Relaxed structures: Fe3GeTe2

Sheets with different numbers of (0001) layers were taken from layered Fe3GeTe2, stacked as in the bulk. Each sheet stands free in vacuum, and its atoms and in-plane lattice relaxed.

Fe3GeTe2 (P63/mmc), spin-polarized, relaxed in r2SCAN+D3(BJ):
{"group": "P6_3/mmc", "cell": {"a": 4.034, "c": 16.538}, "sites": [["Fe", "2c", "1/3", "2/3", 0.25], ["Fe", "4e", 0, 0, 0.1766], ["Ge", "2d", "1/3", "2/3", 0.75], ["Te", "4f", "1/3", "2/3", 0.0923]]}

A sheet of Fe3GeTe2 (P63/mmc), 1 layer, spin-polarized, relaxed in r2SCAN+D3(BJ):
6
Lattice="4.0329 0 0 -2.0164 3.4926 0 0 0 18.2461" pbc="T T F"
Te 0 2.328 6.508
Fe 0 0 7.91
Ge 2.016 1.164 9.123
Fe 0 2.328 9.123
Fe 0 0 10.336
Te 0 2.328 11.738

A sheet of Fe3GeTe2 (P63/mmc), 1 layer, spin-polarized, relaxed in rVV10:
6
Lattice="4.0709 0 0 -2.0354 3.5255 0 0 0 18.2461" pbc="T T F"
Te 0 2.35 6.507
Fe 0 0 7.881
Ge 2.035 1.175 9.123
Fe 0 2.35 9.123
Fe 0 0 10.365
Te 0 2.35 11.739

A sheet of Fe3GeTe2 (P63/mmc), 1 layer, spin-polarized, relaxed in r2SCAN+rVV10:
6
Lattice="4.0312 0 0 -2.0156 3.4911 0 0 0 18.2461" pbc="T T F"
Te 0 2.327 6.508
Fe 0 0 7.911
Ge 2.016 1.164 9.123
Fe 0 2.327 9.123
Fe 0 0 10.335
Te 0 2.327 11.738

A sheet of Fe3GeTe2 (P63/mmc), 2 layers, spin-polarized, relaxed in r2SCAN+D3(BJ):
12
Lattice="4.0337 0 0 -2.0169 3.4933 0 0 0 26.5681" pbc="T T F"
Te 0 2.329 6.547
Fe 0 0 7.95
Fe 0 2.329 9.147
Ge 2.017 1.164 9.166
Fe 0 0 10.376
Te 0 2.329 11.767
Te 2.017 1.164 14.801
Fe 0 0 16.192
Fe 2.017 1.164 17.421
Ge 0 2.329 17.402
Fe 0 0 18.618
Te 2.017 1.164 20.021

A sheet of Fe3GeTe2 (P63/mmc), 2 layers, spin-polarized, relaxed in rVV10:
12
Lattice="4.0695 0 0 -2.0347 3.5243 0 0 0 26.5681" pbc="T T F"
Te 0 2.35 6.499
Fe 0 0 7.887
Ge 2.035 1.175 9.144
Fe 0 2.35 9.112
Fe 0 0 10.37
Te 0 2.35 11.749
Te 2.035 1.175 14.819
Fe 0 0 16.198
Ge 0 2.35 17.424
Fe 2.035 1.175 17.456
Fe 0 0 18.681
Te 2.035 1.175 20.069

A sheet of Fe3GeTe2 (P63/mmc), 2 layers, spin-polarized, relaxed in r2SCAN+rVV10:
12
Lattice="4.0346 0 0 -2.0173 3.4941 0 0 0 26.5681" pbc="T T F"
Te 0 2.329 6.537
Fe 0 0 7.94
Fe 0 2.329 9.136
Ge 2.017 1.165 9.154
Fe 0 0 10.363
Te 0 2.329 11.757
Te 2.017 1.165 14.811
Fe 0 0 16.205
Fe 2.017 1.165 17.432
Ge 0 2.329 17.415
Fe 0 0 18.628
Te 2.017 1.165 20.031
